Relaxed structures: amorphous SiO2/HfO2 with an oxide layer of 75% W and 25% Ta

Each slab has the added oxide between SiO2 below and HfO2 above. Learned potentials melted, quenched and relaxed it. DFT then relaxed only its middle, for up to 12 steps.

A slab (Hf24O119Si24Ta2W6), relaxed in r2SCAN:
175
Lattice="10.5 0 0 0 10.5 0 0 0 31" pbc="T T F"
O 3.967 4.629 5.498
O 3.258 1.998 5.734
O 1.226 3.705 5.79
O 4.621 7.228 5.831
Si 2.859 3.557 6.093
O 6.643 5.344 6.161
Si 5.016 5.669 6.245
O 9.304 4.615 6.541
O 6.356 9.007 6.496
O 9.648 1.973 6.562
O 8.404 7.239 6.599
O 3.869 9.921 6.55
O 8.76 9.915 6.723
Si 10.417 3.417 6.772
Si 4.815 8.59 6.765
Si 8.084 5.656 6.926
Si 3.644 0.997 6.98
Si 7.81 8.662 7.128
Si 8.967 0.831 7.511
O 5.014 1.647 7.569
O 2.965 3.715 7.705
O 4.716 5.544 7.823
O 2.458 1.23 8.122
O 7.546 1.38 8.069
O 0.539 3.223 8.291
O 4.599 8.04 8.295
O 2.336 6.853 8.479
O 8.011 5.58 8.555
Si 6.07 1.26 8.716
Si 2.073 2.758 8.657
Si 3.93 6.607 8.721
O 9.85 0.458 8.805
O 7.625 8.585 8.761
O 5.637 10.237 9.084
O 10.43 6.488 9.279
O 0.984 8.976 9.37
Si 1.216 7.394 9.519
Si 9.133 5.603 9.726
Si 6.705 9.335 9.92
Si 0.174 10.202 10.028
O 5.956 2.108 10.06
O 2.511 3.376 10.086
O 9.571 4.085 10.163
O 4.339 6.363 10.267
O 1.227 0.757 10.728
O 7.402 0.05 10.842
O 6.093 8.238 10.945
O 1.6 7.158 11.03
O 8.394 6.187 11.064
Si 6.861 1.538 11.29
O 9.873 9.53 11.321
Si 5.071 7.111 11.504
O 7.789 2.827 11.575
Si 9.301 3.358 11.595
Si 2.86 3.804 11.61
O 4.376 3.37 11.954
O 10.006 1.992 12.063
Si 1.042 1.543 12.154
O 3.631 10.366 12.237
O 2.638 5.249 12.274
O 1.839 2.895 12.418
O 5.7 5.982 12.468
O 3.95 7.758 12.508
Si 8.938 5.971 12.587
O 6.018 1.429 12.661
O 9.679 4.528 12.658
Ta 2.247 7.061 12.808
Si 10.153 8.847 12.794
O 9.889 7.22 12.869
O 1.25 8.75 13.05
Si 5.13 2.671 13.183
O 1.504 0.771 13.5
Si 6.312 5.402 13.836
O 7.85 5.852 13.755
W 3.316 0.258 13.857
O 6.042 3.779 13.933
O 9.27 9.515 13.984
O 4.043 1.96 14.196
O 4.983 9.782 14.449
O 2.006 6.769 14.665
O 2.526 9.738 15.165
O 5.842 5.848 15.306
O 7.269 8.431 15.488
O 10.239 8.064 15.934
W 8.943 9.295 15.943
W 5.929 9.663 16.026
O 7.208 0.365 16.076
Hf 1.787 8.181 16.054
O 9.921 0.337 16.263
O 4.532 0.459 16.593
O 3.743 7.657 16.574
O 3.639 4.941 16.699
Hf 5.827 4.792 16.948
O 2.174 1.979 17.322
O 5.259 2.961 17.48
O 5.678 8.969 17.691
O 8.622 9.031 17.729
O 1.703 9.689 17.743
Hf 0.534 0.896 17.808
Ta 3.958 1.672 17.823
O 9.587 2.733 17.766
O 7.742 4.759 17.776
W 3.463 6.329 17.778
O 1.692 7.048 17.889
O 5.274 6.138 18.269
W 8.752 3.795 18.908
O 4.26 0.284 19.227
O 2.949 5.175 19.328
O 10.415 10.089 19.44
O 7.562 2.604 19.546
O 0.018 4.582 19.468
O 3.552 7.765 19.51
Hf 1.532 8.584 19.467
O 0.548 2.008 19.576
O 10.303 7.519 19.598
O 3.439 2.404 19.701
O 7.01 7.606 19.705
Hf 5.373 8.885 19.723
Hf 8.655 8.843 19.846
O 6.95 10.209 19.823
Hf 1.775 3.62 20.049
O 8.445 5.029 20.542
O 2.095 10.335 20.813
W 3.677 0.96 21.035
O 5.204 5.084 21.034
Hf 10.399 6.113 21.038
Hf 0.099 0.843 21.136
Hf 7.291 1.207 21.092
Hf 3.538 6.208 21.085
Hf 6.843 6.162 21.123
O 1.684 7.504 21.395
O 4.7 10.019 21.39
O 8.852 10.247 21.356
O 5.279 1.991 21.522
O 1.697 4.959 21.494
O 5.224 7.559 21.539
O 1.951 2.193 21.634
O 9.001 2.23 21.592
O 8.784 7.428 21.591
O 0.047 1.064 23.203
O 3.551 1.064 23.208
O 7.048 1.066 23.206
O 0.049 6.314 23.204
O 3.551 6.314 23.206
O 7.044 6.315 23.208
O 0.051 3.589 23.399
O 3.552 3.591 23.399
O 7.046 3.592 23.401
O 0.049 8.841 23.399
O 3.552 8.841 23.4
O 7.047 8.843 23.398
Hf 1.801 2.475 23.686
Hf 5.299 2.474 23.691
Hf 8.798 2.476 23.688
Hf 1.8 7.727 23.685
Hf 5.3 7.724 23.689
Hf 8.798 7.727 23.688
Hf 0.051 5.061 24.787
Hf 3.551 5.061 24.79
Hf 7.048 5.06 24.792
Hf 0.05 10.314 24.788
Hf 3.552 10.31 24.791
Hf 7.05 10.312 24.79
O 1.796 1.107 25.16
O 5.303 1.105 25.166
O 8.802 1.105 25.163
O 1.802 3.913 25.214
O 5.298 3.911 25.221
O 8.799 3.911 25.214
O 1.797 6.355 25.157
O 5.299 6.354 25.164
O 8.801 6.352 25.158
O 1.802 9.165 25.212
O 5.3 9.162 25.217
O 8.799 9.163 25.214

A slab (Hf24O119Si24Ta2W6), relaxed in r2SCAN:
175
Lattice="10.5 0 0 0 10.5 0 0 0 31" pbc="T T F"
O 2.502 4.258 5.345
O 5.231 5.897 5.567
O 10.445 3.09 5.763
Si 3.899 4.96 5.994
O 7.493 2.953 6.188
O 7.966 6.501 6.223
O 4.702 3.563 6.322
Si 1.437 3.488 6.358
Si 9.06 3.06 6.703
Si 6.396 6.218 6.711
O 0.376 6.528 6.736
O 2.119 2.193 7.022
O 3.147 6.063 6.967
Si 6.14 3.351 7.071
Si 9.309 6.097 7.106
O 9.16 4.525 7.348
O 6.425 4.864 7.648
O 5.918 7.503 7.566
O 9.197 1.808 7.737
O 1.319 4.409 7.717
Si 1.668 5.991 7.657
O 5.834 2.175 8.14
O 5.696 10.062 8.305
O 3.481 0.656 8.386
Si 2.323 1.757 8.574
O 9.209 6.753 8.555
Si 6.169 8.598 8.726
Si 5.029 0.92 8.805
O 7.749 8.847 8.917
O 0.892 1.212 9.096
O 1.892 6.64 9.137
Si 9.854 1.72 9.219
Si 8.704 7.771 9.668
O 2.948 2.69 9.763
O 9.247 0.512 10.087
O 9.768 3.087 10.1
O 5.352 8.382 10.13
O 9.98 8.493 10.313
O 5.023 1.161 10.391
O 3.717 5.473 10.587
Si 2.163 5.935 10.574
O 1.2 4.669 10.806
O 7.857 7.057 10.841
Si 3.806 2.04 11.017
Si 9.928 9.917 11.078
Si 10.494 3.774 11.379
O 6.186 5.228 11.549
O 0.906 10.197 11.595
Si 4.644 4.829 11.742
Si 5.102 8.884 11.669
O 4.507 3.24 11.811
O 1.926 6.947 11.796
O 7.638 1.93 11.937
O 2.924 1.179 12.011
O 3.612 9.336 12.011
Si 6.905 6.586 12.052
O 9.513 4.734 12.234
O 8.765 9.806 12.238
O 6.098 10.109 12.181
O 0.534 2.656 12.427
O 5.744 7.633 12.503
Si 2.224 10.213 12.594
W 7.498 0.557 12.898
O 4.127 5.373 13.175
Si 1.422 7.345 13.27
O 7.806 6.304 13.371
O 10.347 6.978 13.417
Si 9.317 5.734 13.49
O 1.818 8.852 13.565
Si 1.356 2.349 13.789
O 1.678 0.745 13.934
O 2.392 3.569 14.052
O 9.018 0.782 14.158
O 6.584 1.18 14.42
O 2.086 6.362 14.448
W 3.321 5.036 14.834
O 9.499 4.945 14.912
O 0.396 2.424 15.141
O 4.746 3.604 15.053
W 10.16 0.728 15.515
O 4.583 6.231 15.584
O 0.04 9.421 15.559
O 4.511 0.768 15.805
Ta 5.887 2.419 15.755
O 7.455 3.491 15.794
O 5.759 8.58 15.912
Si 8.53 4.657 16.181
O 7.74 6.103 16.343
O 2.723 4.656 16.562
O 2.991 8.877 16.649
W 4.573 9.697 16.628
Ta 6.004 6.595 16.811
O 9.165 1.026 16.879
O 1.377 0.663 16.977
Hf 0.901 8.524 17.11
O 1.081 6.623 17.388
O 5.537 2.4 17.613
O 9.161 4.267 17.622
O 5.605 5.044 17.69
O 9.719 8.829 18.128
O 5.162 10.038 18.266
O 1.367 3.072 18.441
Hf 2.007 5.193 18.353
O 5.973 7.618 18.376
W 1.548 1.327 18.6
O 1.699 9.314 18.889
Hf 5.656 3.637 19.138
O 3.217 1.106 19.178
O 7.463 2.656 19.52
O 2.781 6.864 19.534
Hf 8.957 4.1 19.602
O 3.775 4.519 19.589
O 0.166 0.755 19.688
O 0.326 5.138 19.694
O 7.269 5.156 19.747
O 7.469 10.383 19.688
Hf 5.934 8.906 19.903
Hf 9.223 9.27 19.908
O 3.891 9.345 20.396
O 7.813 7.946 20.485
W 2.223 8.534 20.451
O 0.259 8 20.606
O 5.328 2.146 20.728
Hf 7.306 1.32 21.036
O 5.345 7.248 21.042
O 9.303 2.651 21.113
Hf 3.847 0.897 21.18
Hf 3.797 5.771 21.186
O 2.14 1.947 21.423
Hf 0.496 6.118 21.421
Hf 7.106 6.25 21.392
Hf 0.265 1.468 21.686
O 9.076 5.381 21.69
O 1.888 9.938 21.694
O 5.749 10.348 21.685
O 9.165 10.497 21.724
O 2.035 4.82 21.786
O 5.574 4.848 21.762
O 2.292 7.252 21.841
O 0.336 3.136 23.368
O 3.833 3.136 23.369
O 7.335 3.138 23.367
O 0.337 8.386 23.37
O 3.834 8.386 23.371
O 7.338 8.387 23.37
O 0.339 0.412 23.564
O 3.839 0.412 23.565
O 7.339 0.413 23.562
O 0.341 5.663 23.565
O 3.84 5.662 23.564
O 7.34 5.665 23.562
Hf 2.089 4.548 23.854
Hf 5.59 4.549 23.852
Hf 9.09 4.55 23.852
Hf 2.089 9.798 23.856
Hf 5.589 9.8 23.854
Hf 9.089 9.799 23.855
Hf 0.34 1.885 24.952
Hf 3.84 1.885 24.953
Hf 7.34 1.885 24.951
Hf 0.342 7.134 24.955
Hf 3.841 7.133 24.955
Hf 7.341 7.134 24.954
O 2.086 3.178 25.327
O 5.587 3.179 25.323
O 9.087 3.179 25.324
O 2.087 8.428 25.33
O 5.587 8.429 25.326
O 9.089 8.429 25.328
O 2.09 0.737 25.379
O 5.591 0.738 25.377
O 9.089 0.737 25.378
O 2.092 5.986 25.38
O 5.592 5.987 25.378
O 9.091 5.988 25.378

A slab (Hf24O119Si24Ta2W6), relaxed in r2SCAN:
175
Lattice="10.5 0 0 0 10.5 0 0 0 30" pbc="T T F"
O 4.016 4.548 5.047
O 9.2 5.596 5.119
O 5.059 8.904 5.128
O 1.372 5.433 5.166
O 3.246 7.139 5.227
O 6.581 5.103 5.253
O 7.426 7.683 5.292
O 5.934 2.507 5.411
O 7.062 10.428 5.365
O 8.515 2.015 5.514
O 2.529 9.743 5.505
Si 2.9 5.617 5.634
O 0.161 3.307 5.687
Si 5.436 4.038 5.718
Si 7.759 6.128 5.701
O 0.315 0.647 5.817
Si 0.003 4.905 5.84
Si 3.629 8.592 5.798
Si 6.535 8.962 5.794
Si 7.073 1.446 5.945
Si 9.963 1.967 6.217
Si 1.467 10.311 6.59
O 5.168 4.098 7.334
O 2.956 5.472 7.26
O 7.894 6.068 7.312
O 0.84 8.974 7.309
O 10.377 5.223 7.439
O 3.792 8.636 7.434
O 6.391 8.9 7.433
O 7.075 1.338 7.563
O 2.117 0.875 7.664
O 9.82 1.981 7.837
O 5.305 6.587 7.793
O 4.625 1.343 8.142
Si 4.356 5.309 8.058
Si 5.158 8.145 8.176
Si 9.157 5.873 8.292
O 9.744 7.329 8.749
Si 0.019 8.745 8.706
Si 3.132 1.31 8.819
Si 6.272 1.725 8.864
O 9.539 10.026 8.864
Si 9.17 1.083 9.119
O 2.797 2.764 9.434
O 6.375 3.225 9.493
O 8.471 5.013 9.533
O 4.195 4.907 9.599
O 5.086 8.731 9.646
O 7.596 1.069 9.738
O 1.119 8.769 9.914
O 2.882 0.288 10.046
O 10.092 1.699 10.337
Si 7.393 4.134 10.43
Si 3.483 3.766 10.509
Si 2.067 9.66 10.84
O 8.353 8.207 11.068
Si 4.846 8.433 11.203
O 4.877 6.853 11.344
O 8.26 3.21 11.416
O 2.422 4.619 11.358
O 6.428 4.912 11.462
Si 9.712 2.583 11.636
O 4.326 2.872 11.628
O 3.293 8.821 11.576
O 5.943 9.159 12.09
O 0.192 3.741 12.154
O 1.371 10.102 12.234
Si 5.674 5.968 12.425
W 7.715 8.44 12.62
Si 1.645 4.17 12.708
O 9.661 1.552 12.892
O 6.801 6.896 13.14
O 3.822 0.705 13.236
Si 3.921 2.336 13.161
O 7.904 10.232 13.208
O 2.406 2.898 13.38
O 4.513 5.615 13.512
Ta 2.67 9.717 13.636
O 1.689 5.399 13.742
O 9.143 8.024 13.689
O 3.929 8.343 14.131
O 7.132 4.437 14.217
W 8.697 0.975 14.32
O 1.512 7.918 14.293
O 4.886 2.862 14.362
Ta 3.063 6.613 14.41
O 7.171 1.74 14.81
O 1.805 0.011 15.054
Hf 10.263 8.33 15.345
O 9.489 10.169 15.313
O 9.656 2.294 15.367
W 6.336 3.564 15.436
O 6.549 9.827 15.86
O 3.281 6.197 16.139
O 5.521 4.895 16.346
O 9.001 7.423 16.511
O 7.761 3.361 16.679
O 3.884 0.194 16.773
Hf 1.846 0.078 17.045
O 1.027 8.732 17.016
O 4.854 8.02 17.079
W 5.372 9.703 17.096
W 9.328 2.33 17.219
O 0.562 1.533 17.392
O 5.087 2.449 17.571
O 8.452 0.96 17.705
Hf 4.708 6.082 17.817
Hf 8.515 7.473 18.399
O 6.599 6.782 18.541
O 9.627 3.436 18.694
O 10.25 6.472 18.746
O 6.221 9.934 18.694
O 3.505 4.565 18.791
O 2.922 6.967 18.81
O 2.323 9.836 18.917
O 5.966 4.479 19.026
O 9.701 9.017 19.025
Hf 1.282 8.005 19.063
W 4.694 3.002 19.177
O 3.212 1.952 19.645
O 5.854 2.011 20.194
O 8.368 1.239 20.515
O 0.584 1.27 20.521
Hf 3.115 5.658 20.543
Hf 6.516 5.665 20.512
O 8.28 6.718 20.455
Hf 6.373 0.152 20.609
Hf 2.592 0.343 20.621
Hf 9.687 2.731 20.55
O 4.791 6.659 20.586
Hf 9.703 10.183 20.619
Hf 10.05 5.759 20.663
O 1.27 6.742 20.799
O 0.72 4.096 21.042
O 4.469 9.982 21.021
O 4.425 4.12 21.131
O 8.255 4.181 21.076
O 1.068 9.32 21.069
O 7.908 9.351 21.148
O 2.77 0.153 22.742
O 6.273 0.152 22.74
O 9.77 0.152 22.745
O 2.772 5.401 22.731
O 6.274 5.402 22.73
O 9.772 5.401 22.729
O 2.772 2.872 22.93
O 6.269 2.873 22.931
O 9.77 2.873 22.931
O 2.772 8.127 22.935
O 6.27 8.125 22.934
O 9.771 8.126 22.935
Hf 1.021 3.987 23.212
Hf 4.521 3.986 23.214
Hf 8.02 3.988 23.212
Hf 1.021 9.24 23.227
Hf 4.522 9.238 23.225
Hf 8.021 9.239 23.226
Hf 2.771 1.403 24.325
Hf 6.27 1.401 24.324
Hf 9.77 1.405 24.326
Hf 2.771 6.648 24.317
Hf 6.27 6.648 24.317
Hf 9.77 6.647 24.317
O 1.022 0.107 24.702
O 4.525 0.104 24.699
O 8.019 0.106 24.701
O 1.021 2.549 24.741
O 4.519 2.546 24.745
O 8.019 2.549 24.743
O 1.021 5.352 24.687
O 4.522 5.352 24.687
O 8.024 5.353 24.687
O 1.021 7.793 24.746
O 4.519 7.792 24.747
O 8.019 7.793 24.745

A slab (Hf24O119Si24Ta2W6), relaxed in r2SCAN:
175
Lattice="10.5 0 0 0 10.5 0 0 0 31" pbc="T T F"
O 6.726 3.791 5.381
O 4.233 2.712 5.451
O 1.91 1.123 5.84
O 9.252 4.657 5.877
O 4.84 5.424 6.045
Si 5.255 3.833 6.066
O 0.233 6.815 6.194
O 0.331 9.541 6.216
Si 3.357 1.663 6.367
Si 7.985 3.82 6.409
O 4.16 0.255 6.595
O 8.288 2.269 6.727
O 8.543 8.26 6.669
Si 10.364 5.351 6.832
Si 10.164 8.204 6.829
Si 1.011 0.326 6.942
O 1.026 4.237 6.975
O 6.202 9.382 7.069
O 4.175 7.852 7.201
Si 4.406 6.244 7.41
Si 4.647 9.438 7.448
O 10.489 1.35 7.647
O 2.946 2.609 7.648
O 5.408 3.419 7.662
Si 7.622 9.087 7.722
O 7.623 4.59 7.799
O 3.037 5.492 7.801
Si 8.918 1.454 7.965
Si 2.288 4.052 7.976
O 8.337 10.475 8.059
O 1.908 10.267 8.166
O 9.9 5.67 8.364
O 10.433 8.205 8.443
O 5.475 5.844 8.619
Si 6.268 4.406 8.652
O 4.267 9.809 8.989
O 7.386 8.302 9.107
O 8.599 2.178 9.363
Si 10.288 6.881 9.37
O 1.8 3.811 9.467
Si 2.788 10.237 9.556
O 6.483 3.892 10.171
O 1.112 6.804 10.242
O 2.715 1.241 10.266
O 9.036 6.891 10.427
Si 1.978 2.684 10.61
Si 7.867 7.994 10.598
O 2.408 9.043 10.62
Si 9.353 2.364 10.805
O 0.452 2.243 10.949
O 8.598 9.274 11.227
O 8.834 3.774 11.358
Si 1.785 7.719 11.397
O 4.775 5.533 11.508
O 6.522 7.673 11.464
Si 7.255 3.987 11.618
O 2.736 3.645 11.706
O 8.674 1.283 11.754
Si 3.364 5.08 12.208
O 2.587 6.519 12.156
O 7.224 5.429 12.312
Si 5.945 6.399 12.267
Si 8.591 10.347 12.405
O 0.802 8.36 12.534
O 6.626 2.984 12.758
O 7.139 10.25 13.194
O 9.762 10.165 13.48
O 3.681 4.733 13.755
O 5.422 6.677 13.784
O 2.783 9.366 13.86
W 1.088 9.57 14.003
O 1.346 0.97 14.412
Si 6.709 3.007 14.386
Si 4.809 5.447 14.684
O 7.933 7.959 14.738
W 7.188 9.483 14.89
O 8.198 2.71 14.96
O 5.99 4.358 14.976
O 5.876 1.805 15.155
O 0.66 8.867 15.59
O 5.644 9.266 15.583
O 8.297 0.083 15.966
Ta 1.656 1.898 16.007
O 4.017 5.899 16.014
O 1.994 3.844 16.062
O 3.584 1.863 16.191
O 10.327 2.467 16.303
O 0.399 5.942 16.544
W 8.687 1.747 16.629
O 8.06 6.02 16.626
W 5.214 2.124 16.94
Ta 2.355 5.535 16.913
O 1.564 0.467 17.23
O 7.186 2.436 17.355
O 2.289 7.481 17.546
W 9.425 6.025 17.619
Hf 1.107 8.977 17.645
O 4.908 3.642 17.782
O 5.077 0.805 18.116
O 9.89 7.882 18.112
O 9.32 1.01 18.157
O 9.606 4.329 18.224
O 2.719 4.786 18.504
O 8.563 6.198 19.642
O 5.866 6.856 19.736
O 0.746 9.447 19.7
O 3.207 2.4 19.806
Hf 4.234 4.144 19.849
O 3.405 9.316 19.803
O 0.476 2.633 20.025
O 8.471 2.701 20.034
O 0.551 6.13 20.033
O 5.666 2.594 20.058
O 8.687 9.665 20.076
Hf 4.564 0.822 20.21
Hf 9.611 1.022 20.217
O 3.572 6.312 20.185
O 5.77 9.518 20.155
Hf 9.744 4.344 20.285
Hf 9.717 7.896 20.255
W 4.514 7.916 20.465
Hf 7.059 6.156 21.336
Hf 1.879 2.521 21.413
Hf 1.867 9.586 21.425
Hf 7.062 2.742 21.466
O 2.956 4.28 21.465
Hf 1.909 6.07 21.483
Hf 7.243 9.702 21.518
O 3.035 0.735 21.608
O 8.227 0.971 21.75
O 8.236 4.538 21.669
O 5.676 4.563 21.671
O 8.201 7.821 21.685
O 0.484 0.757 21.835
O 3.093 7.934 21.844
O 5.733 0.881 21.916
O 0.509 4.384 21.949
O 0.498 7.939 21.896
O 5.626 7.806 21.986
O 1.608 2.642 23.577
O 6.858 2.645 23.576
O 1.605 6.132 23.578
O 6.857 6.135 23.578
O 1.604 9.633 23.574
O 6.853 9.638 23.573
O 4.33 2.635 23.777
O 9.579 2.636 23.771
O 4.328 6.133 23.777
O 9.578 6.135 23.774
O 4.325 9.631 23.771
O 9.577 9.636 23.765
Hf 0.191 0.886 24.056
Hf 5.439 0.883 24.058
Hf 0.194 4.386 24.061
Hf 5.444 4.385 24.064
Hf 0.19 7.885 24.057
Hf 5.439 7.883 24.06
Hf 2.855 2.632 25.164
Hf 8.106 2.634 25.16
Hf 2.854 6.13 25.166
Hf 8.106 6.135 25.163
Hf 2.853 9.629 25.161
Hf 8.105 9.635 25.156
O 1.557 0.886 25.53
O 6.809 0.888 25.53
O 1.561 4.385 25.538
O 6.812 4.388 25.54
O 1.557 7.882 25.533
O 6.809 7.889 25.531
O 3.998 0.877 25.583
O 9.25 0.883 25.581
O 4.003 4.381 25.59
O 9.253 4.383 25.584
O 3.999 7.882 25.588
O 9.25 7.888 25.582

A slab (Hf24O119Si24Ta2W6), relaxed in r2SCAN:
175
Lattice="10.5 0 0 0 10.5 0 0 0 31" pbc="T T F"
O 2.177 1.953 5.167
O 4.917 3.121 5.429
O 10.025 1.533 5.585
O 7.594 2.522 5.682
O 1.139 9.95 5.687
O 7.888 10.375 5.814
Si 1.027 1.058 5.946
Si 3.613 2.255 5.94
O 4.228 0.771 6.114
Si 8.544 1.323 6.23
O 7.317 7.693 6.211
Si 6.32 3.353 6.266
O 6.665 4.953 6.274
O 0.892 7.412 6.426
O 9.104 5.886 6.547
O 3.289 8.769 6.565
Si 1.653 8.799 6.734
O 0.946 4.78 6.768
Si 7.343 9.203 6.814
Si 7.544 6.204 6.854
Si 0.102 6.146 7.076
Si 4.272 9.977 7.084
O 3.107 3.1 7.24
O 5.803 9.532 7.206
O 1.308 1.248 7.551
O 6.145 2.661 7.745
Si 2.081 4.221 7.775
O 8.712 1.345 7.875
O 3.034 5.487 8.131
O 8.376 9.32 8.094
O 1.35 9.315 8.276
O 7.179 6.339 8.433
O 3.615 0.023 8.469
Si 2.012 0.276 8.662
O 10.498 6.438 8.655
Si 8.544 0.18 8.998
Si 6.903 2.557 9.191
O 1.561 3.523 9.207
O 8.282 3.467 9.306
O 7.17 0.976 9.55
O 4.752 6.751 9.584
Si 3.416 5.831 9.708
Si 6.358 6.939 9.722
O 1.605 0.879 10.044
O 5.924 3.283 10.228
Si 0.416 6.322 10.222
O 2.035 6.466 10.327
O 6.455 8.506 10.257
O 9.35 10.319 10.348
Si 1.298 2.431 10.424
Si 9.223 3.686 10.616
O 10.227 4.933 10.638
O 3.833 4.647 10.735
O 10.215 2.426 10.779
O 7.152 6.099 10.831
O 10.198 7.352 11.266
Si 5.035 3.822 11.455
O 2.21 2.51 11.74
Si 6.508 9.128 11.777
O 7.159 0.141 11.931
O 8.226 3.843 11.878
Si 8.74 10.247 11.858
Si 7.368 5.186 12.143
O 8.201 8.618 12.132
O 3.724 0.075 12.18
O 4.659 2.538 12.3
Si 3.368 1.607 12.492
O 5.862 4.766 12.52
Si 9.241 7.38 12.573
O 5.422 8.713 12.818
O 9.788 0.108 12.989
O 8.305 6.158 13.044
O 1.699 9.421 13.375
O 0.988 5.954 13.483
Ta 3.533 9.166 13.677
O 9.902 8.007 13.907
O 3.021 1.592 14.068
O 3.528 7.338 14.057
O 0.699 3.165 14.494
W 0.167 9.928 14.591
O 3.123 4.319 14.776
W 0.59 6.648 14.998
W 2.216 2.846 15.196
O 1.172 0.631 15.485
O 3.475 9.688 15.462
O 9.755 5.73 15.642
Hf 4.057 6.027 15.599
O 0.932 8.507 15.643
O 9.308 10.316 15.658
O 5.588 4.807 15.784
O 4.653 2.34 16.21
O 1.915 6.176 16.174
O 5.171 7.395 16.624
O 9.56 2.974 16.808
O 1.937 2.751 16.994
O 7.577 6.129 17.108
W 2.352 9.605 17.097
W 5.188 3.624 17.228
Hf 10.035 1.177 17.352
Hf 8.978 4.745 17.426
O 7.403 8.891 17.396
O 3.769 5.094 17.457
O 2.793 8.04 17.745
O 0.699 9.85 17.725
O 6.894 3.325 17.821
W 6.483 7.361 17.878
O 3.144 0.408 17.994
O 0.136 5.519 18.316
O 8.441 0.944 18.404
Hf 2.102 5.897 18.378
O 4.37 3.017 18.771
O 0.601 1.477 19.072
Hf 2.549 2.269 19.067
O 5.864 6.19 19.199
O 8.667 4.312 19.345
O 5.898 8.586 19.342
Hf 7.743 9.657 19.265
O 1.854 4.17 19.51
O 8.418 7.66 19.458
Hf 7.53 2.521 19.74
O 6.524 0.637 20.029
O 2.137 7.018 19.983
Hf 10.435 4.352 20.316
O 2.386 9.777 20.395
O 9.438 9.86 20.437
Hf 0.7 0.218 20.855
O 9.286 2.601 20.943
O 6.135 3.008 20.922
O 2.265 1.921 20.998
Hf 5.848 7.268 21.017
Hf 9.194 7.852 21.28
O 10.407 6.007 21.393
Ta 2.579 8.148 21.386
O 7.242 8.927 21.511
O 7.563 6.327 21.618
O 4.041 6.442 21.605
O 4.438 8.905 21.591
Hf 5.841 10.39 21.739
O 0.701 8.683 21.773
O 0.62 3.797 22.369
O 4.016 3.78 22.536
O 4.354 1.134 22.641
O 7.318 1.109 22.668
O 0.471 1.153 22.677
O 7.633 3.741 22.791
Hf 2.372 2.781 22.864
Hf 5.815 2.913 22.918
Hf 9.334 2.841 23.003
O 2.3 7.256 23.321
O 5.802 7.255 23.315
O 9.315 7.252 23.319
Hf 0.572 5.718 23.519
Hf 4.072 5.721 23.517
Hf 7.577 5.719 23.517
O 2.321 4.733 24.016
O 5.822 4.735 24.014
O 9.321 4.729 24.025
O 2.305 9.826 23.997
O 5.811 9.828 23.985
O 9.305 9.822 24
Hf 0.551 0.425 24.544
Hf 4.053 0.427 24.534
Hf 7.554 0.426 24.546
O 2.311 1.763 24.7
O 5.81 1.762 24.702
O 9.312 1.759 24.718
Hf 2.308 8.158 25.126
Hf 5.809 8.163 25.121
Hf 9.311 8.155 25.127
O 0.562 6.904 25.264
O 4.062 6.908 25.258
O 7.562 6.91 25.255
O 0.557 9.345 25.846
O 4.064 9.349 25.837
O 7.551 9.348 25.846
